Relaxed structures from a DFT study of the reaction GaCl(g) → GaCl* (adsorption of a growth species) on clean Si(001)-2×1

They can include metastable forms and reference structures, such as a clean host or a free molecule. Learned potentials proposed many of the starting structures, and made any amorphous part.

A slab (ClGaH32Si112), relaxed in r2SCAN+rVV10 with the first 64 atoms held:
146
Lattice="15.3748 0 0 0 15.3748 0 0 0 25" pbc="T T F"
H 1.922 0.789 6
H 5.766 0.789 6
H 9.609 0.789 6
H 13.453 0.789 6
H 1.922 3.055 6
H 5.766 3.055 6
H 9.609 3.055 6
H 13.453 3.055 6
H 1.922 4.633 6
H 5.766 4.633 6
H 9.609 4.633 6
H 13.453 4.633 6
H 1.922 6.899 6
H 5.766 6.899 6
H 9.609 6.899 6
H 13.453 6.899 6
H 1.922 8.476 6
H 5.766 8.476 6
H 9.609 8.476 6
H 13.453 8.476 6
H 1.922 10.742 6
H 5.766 10.742 6
H 9.609 10.742 6
H 13.453 10.742 6
H 1.922 12.32 6
H 5.766 12.32 6
H 9.609 12.32 6
H 13.453 12.32 6
H 1.922 14.586 6
H 5.766 14.586 6
H 9.609 14.586 6
H 13.453 14.586 6
Si 1.922 1.922 6.968
Si 5.766 1.922 6.968
Si 9.609 1.922 6.968
Si 13.453 1.922 6.968
Si 1.922 5.766 6.968
Si 5.766 5.766 6.968
Si 9.609 5.766 6.968
Si 13.453 5.766 6.968
Si 1.922 9.609 6.968
Si 5.766 9.609 6.968
Si 9.609 9.609 6.968
Si 13.453 9.609 6.968
Si 1.922 13.453 6.968
Si 5.766 13.453 6.968
Si 9.609 13.453 6.968
Si 13.453 13.453 6.968
Si 0 1.922 8.327
Si 3.844 1.922 8.327
Si 7.687 1.922 8.327
Si 11.531 1.922 8.327
Si 0 5.766 8.327
Si 3.844 5.766 8.327
Si 7.687 5.766 8.327
Si 11.531 5.766 8.327
Si 0 9.609 8.327
Si 3.844 9.609 8.327
Si 7.687 9.609 8.327
Si 11.531 9.609 8.327
Si 0 13.453 8.327
Si 3.844 13.453 8.327
Si 7.687 13.453 8.327
Si 11.531 13.453 8.327
Si 3.862 0 9.683
Si 15.316 0 9.682
Si 3.915 3.843 9.681
Si 7.69 3.847 9.699
Si 11.594 3.847 9.693
Si 15.355 3.846 9.693
Si 3.852 7.684 9.681
Si 7.615 7.682 9.677
Si 11.543 7.688 9.69
Si 15.316 7.681 9.674
Si 3.897 11.533 9.677
Si 7.65 11.54 9.669
Si 11.589 11.531 9.679
Si 15.362 11.536 9.676
Si 7.638 15.369 9.694
Si 11.553 15.369 9.691
Si 1.959 3.842 10.936
Si 1.888 7.68 10.941
Si 9.562 7.659 10.94
Si 1.947 11.526 10.941
Si 9.615 11.539 10.911
Si 1.895 15.373 10.941
Si 9.656 3.868 10.983
Si 9.595 15.362 10.971
Si 5.74 0.006 11.138
Si 13.432 0.009 11.145
Si 5.803 3.847 11.14
Si 5.726 7.677 11.13
Si 13.438 7.668 11.128
Si 5.781 11.535 11.13
Si 13.486 11.538 11.124
Si 13.476 3.86 11.161
Si 9.524 9.618 12.193
Si 1.931 1.921 12.264
Si 9.625 1.919 12.283
Si 1.935 5.758 12.269
Si 9.648 5.787 12.341
Si 1.905 9.603 12.266
Si 1.926 13.449 12.265
Si 9.631 13.413 12.3
Si 5.728 9.608 12.517
Si 13.486 9.603 12.495
Si 5.748 13.457 12.539
Si 13.486 13.453 12.543
Si 5.773 1.924 12.55
Si 13.463 1.929 12.559
Si 5.783 5.765 12.551
Si 13.443 5.78 12.591
Si 11.388 9.61 13.562
Si 0.121 1.818 13.803
Si 7.805 1.839 13.799
Si 3.745 2.027 13.802
Si 11.442 2.058 13.824
Si 3.756 5.65 13.799
Si 0.12 5.87 13.804
Si 7.795 5.903 13.828
Si 0.099 9.493 13.812
Si 7.732 9.452 13.77
Si 3.722 9.716 13.79
Si 3.731 13.34 13.808
Si 11.481 13.395 13.826
Si 0.124 13.558 13.81
Si 7.772 13.566 13.8
Si 11.43 5.773 13.896
Si 2.854 0 14.536
Si 1.011 3.845 14.539
Si 8.676 3.88 14.544
Si 2.865 7.677 14.523
Si 8.516 11.488 14.493
Si 10.553 0.036 14.562
Si 0.982 11.519 14.551
Si 10.701 7.798 14.946
Si 10.818 11.436 14.995
Si 8.326 0.009 15.239
Si 10.891 3.88 15.246
Si 0.632 0.003 15.266
Si 3.237 3.841 15.265
Si 0.651 7.68 15.256
Si 8.284 7.721 15.303
Si 3.215 11.521 15.268
Ga 11.607 9.554 16.392
Cl 13.664 9.884 17.04

A slab (ClGaH32Si112), relaxed in r2SCAN+rVV10 with the first 64 atoms held:
146
Lattice="15.3748 0 0 0 15.3748 0 0 0 25" pbc="T T F"
H 1.922 0.789 6
H 5.766 0.789 6
H 9.609 0.789 6
H 13.453 0.789 6
H 1.922 3.055 6
H 5.766 3.055 6
H 9.609 3.055 6
H 13.453 3.055 6
H 1.922 4.633 6
H 5.766 4.633 6
H 9.609 4.633 6
H 13.453 4.633 6
H 1.922 6.899 6
H 5.766 6.899 6
H 9.609 6.899 6
H 13.453 6.899 6
H 1.922 8.476 6
H 5.766 8.476 6
H 9.609 8.476 6
H 13.453 8.476 6
H 1.922 10.742 6
H 5.766 10.742 6
H 9.609 10.742 6
H 13.453 10.742 6
H 1.922 12.32 6
H 5.766 12.32 6
H 9.609 12.32 6
H 13.453 12.32 6
H 1.922 14.586 6
H 5.766 14.586 6
H 9.609 14.586 6
H 13.453 14.586 6
Si 1.922 1.922 6.968
Si 5.766 1.922 6.968
Si 9.609 1.922 6.968
Si 13.453 1.922 6.968
Si 1.922 5.766 6.968
Si 5.766 5.766 6.968
Si 9.609 5.766 6.968
Si 13.453 5.766 6.968
Si 1.922 9.609 6.968
Si 5.766 9.609 6.968
Si 9.609 9.609 6.968
Si 13.453 9.609 6.968
Si 1.922 13.453 6.968
Si 5.766 13.453 6.968
Si 9.609 13.453 6.968
Si 13.453 13.453 6.968
Si 0 1.922 8.327
Si 3.844 1.922 8.327
Si 7.687 1.922 8.327
Si 11.531 1.922 8.327
Si 0 5.766 8.327
Si 3.844 5.766 8.327
Si 7.687 5.766 8.327
Si 11.531 5.766 8.327
Si 0 9.609 8.327
Si 3.844 9.609 8.327
Si 7.687 9.609 8.327
Si 11.531 9.609 8.327
Si 0 13.453 8.327
Si 3.844 13.453 8.327
Si 7.687 13.453 8.327
Si 11.531 13.453 8.327
Si 15.308 -0.001 9.684
Si 3.902 3.843 9.681
Si 7.669 3.845 9.687
Si 11.58 3.848 9.693
Si 15.35 3.843 9.685
Si 3.857 7.684 9.68
Si 7.635 7.688 9.68
Si 11.565 7.682 9.675
Si 15.315 7.686 9.679
Si 3.901 11.536 9.673
Si 7.675 11.533 9.683
Si 11.6 11.535 9.679
Si 15.359 11.533 9.683
Si 3.863 15.373 9.692
Si 7.628 15.372 9.69
Si 11.54 15.372 9.693
Si 1.946 3.841 10.938
Si 1.892 7.685 10.941
Si 9.601 7.685 10.925
Si 1.953 11.533 10.938
Si 9.645 11.551 10.937
Si 1.888 15.373 10.942
Si 9.621 3.859 10.967
Si 9.575 15.366 10.966
Si 5.79 3.835 11.139
Si 13.474 3.843 11.145
Si 5.738 7.68 11.123
Si 13.435 7.685 11.14
Si 5.784 11.549 11.12
Si 13.486 11.534 11.139
Si 13.421 15.369 11.146
Si 5.744 15.368 11.154
Si 9.722 9.613 12.208
Si 1.919 1.921 12.267
Si 9.605 1.926 12.28
Si 1.913 5.762 12.266
Si 9.621 5.795 12.285
Si 1.928 9.61 12.264
Si 9.6 13.445 12.307
Si 1.92 13.45 12.271
Si 5.739 5.763 12.54
Si 5.73 9.617 12.494
Si 13.465 9.611 12.539
Si 5.765 1.92 12.56
Si 13.448 1.918 12.552
Si 13.446 5.764 12.552
Si 5.772 13.443 12.57
Si 13.441 13.448 12.557
Si 7.831 9.598 13.58
Si 0.103 1.814 13.803
Si 7.792 1.798 13.819
Si 3.732 2.029 13.804
Si 11.419 2.007 13.807
Si 3.724 5.649 13.804
Si 11.41 5.703 13.799
Si 7.762 5.798 13.799
Si 0.1 5.871 13.805
Si 0.113 9.505 13.797
Si 3.739 9.721 13.804
Si 11.449 9.711 13.785
Si 3.736 13.341 13.806
Si 11.423 13.307 13.833
Si 7.801 13.512 13.839
Si 0.1 13.556 13.805
Si 0.986 3.842 14.54
Si 2.854 7.687 14.527
Si 0.992 11.531 14.544
Si 10.543 15.34 14.543
Si 2.852 15.372 14.537
Si 8.718 3.804 14.564
Si 8.604 11.495 14.78
Si 10.889 7.722 14.906
Si 8.465 7.752 14.917
Si 10.932 3.853 15.231
Si 3.212 3.838 15.271
Si 0.635 7.69 15.254
Si 3.222 11.531 15.272
Si 10.982 11.479 15.316
Si 0.629 15.373 15.258
Si 8.323 15.354 15.255
Ga 7.999 9.694 16.396
Cl 11.569 7.728 16.876
